Relaxed structures from a DFT study of O2 adsorbed on Ru/Si-terminated CsCl-type RuSi(110)

They can include metastable forms and reference structures, such as a clean host or a free molecule. Learned potentials proposed many of the starting structures, and made any amorphous part.

A slab (O2Ru32Si32), relaxed in rev-vdW-DF2 with the first 32 atoms held:
66
Lattice="10.1525 0 0 -3.3842 9.5719 0 0 0 20" pbc="T T F"
Ru 0.846 1.196 6
Si 3.384 1.196 6
Ru 5.922 1.196 6
Si 8.46 1.196 6
Si 0 3.59 6
Ru 2.538 3.59 6
Si 5.076 3.59 6
Ru 7.614 3.59 6
Ru -0.846 5.982 6
Si 1.692 5.982 6
Ru 4.23 5.982 6
Si 6.768 5.982 6
Si -1.692 8.375 6
Ru 0.846 8.375 6
Si 3.384 8.375 6
Ru 5.922 8.375 6
Si 0 0 8.072
Ru 2.538 0 8.072
Si 5.076 0 8.072
Ru 7.614 0 8.072
Ru -0.846 2.393 8.072
Si 1.692 2.393 8.072
Ru 4.23 2.393 8.072
Si 6.768 2.393 8.072
Si -1.692 4.786 8.072
Ru 0.846 4.786 8.072
Si 3.384 4.786 8.072
Ru 5.922 4.786 8.072
Ru -2.538 7.179 8.072
Si 0 7.179 8.072
Ru 2.538 7.179 8.072
Si 5.076 7.179 8.072
Ru 0.85 1.195 10.078
Ru 5.929 1.197 10.134
Ru 2.521 3.607 10.081
Ru 7.625 3.55 10.143
Ru -0.855 5.971 10.085
Ru 4.215 5.991 10.092
Ru 0.846 8.373 10.088
Ru 5.914 8.367 10.093
Si 3.379 1.197 10.156
Si 8.488 1.192 10.182
Si 0.018 3.6 10.192
Si 5.052 3.613 10.175
Si 1.694 5.994 10.173
Si 6.768 5.981 10.167
Si -1.687 8.371 10.178
Si 3.396 8.387 10.207
Ru 2.553 0.007 12.118
Ru 4.144 2.394 12.113
Ru 0.846 4.843 12.131
Ru 5.92 4.83 12.124
Ru 2.526 7.2 12.133
Ru 7.609 7.156 12.124
Ru 7.728 0.033 12.151
Ru -0.744 2.334 12.171
Si -1.679 4.782 12.244
Si -0.022 7.198 12.249
Si -3.31 9.518 12.214
Si 1.689 9.562 12.231
Si 1.663 2.399 12.29
Si 6.524 2.503 12.313
Si 3.393 4.793 12.261
Si 5.062 7.236 12.298
O 7.166 1.607 13.677
O 8.428 2.421 13.939

A slab (O2Ru32Si32), relaxed in rev-vdW-DF2 with the first 32 atoms held:
66
Lattice="10.1525 0 0 -3.3842 9.5719 0 0 0 20" pbc="T T F"
Ru 0.846 1.196 6
Si 3.384 1.196 6
Ru 5.922 1.196 6
Si 8.46 1.196 6
Si 0 3.59 6
Ru 2.538 3.59 6
Si 5.076 3.59 6
Ru 7.614 3.59 6
Ru -0.846 5.982 6
Si 1.692 5.982 6
Ru 4.23 5.982 6
Si 6.768 5.982 6
Si -1.692 8.375 6
Ru 0.846 8.375 6
Si 3.384 8.375 6
Ru 5.922 8.375 6
Si 0 0 8.072
Ru 2.538 0 8.072
Si 5.076 0 8.072
Ru 7.614 0 8.072
Ru -0.846 2.393 8.072
Si 1.692 2.393 8.072
Ru 4.23 2.393 8.072
Si 6.768 2.393 8.072
Si -1.692 4.786 8.072
Ru 0.846 4.786 8.072
Si 3.384 4.786 8.072
Ru 5.922 4.786 8.072
Ru -2.538 7.179 8.072
Si 0 7.179 8.072
Ru 2.538 7.179 8.072
Si 5.076 7.179 8.072
Ru 0.843 1.208 10.079
Ru 5.907 1.197 10.086
Ru 2.564 3.576 10.069
Ru 7.608 3.602 10.086
Ru 4.252 5.964 10.069
Ru 5.912 8.375 10.079
Si 3.384 1.201 10.188
Si 8.446 1.206 10.176
Si -0.003 3.587 10.154
Si 5.076 3.589 10.179
Ru -0.846 5.999 10.152
Si 1.728 5.958 10.168
Si 6.764 5.98 10.188
Si -1.707 8.387 10.183
Ru 0.83 8.37 10.153
Si 3.386 8.378 10.154
Ru -0.859 2.44 12.116
Ru 4.234 2.381 12.13
Ru 0.898 4.678 12.102
Ru 5.934 4.786 12.13
Ru 2.656 7.165 12.102
Ru 4.182 9.568 12.115
Ru 2.404 0.018 12.172
Si 10.027 0.088 12.175
Si 6.778 2.386 12.234
Si 3.397 4.777 12.242
Ru 7.554 7.3 12.171
Si 1.692 2.331 12.34
Si -1.694 4.834 12.27
Si 0.271 6.987 12.311
Si 5.135 7.199 12.34
Si 1.645 9.558 12.27
O -1.418 8.182 13.756
O -0.209 7.33 13.912
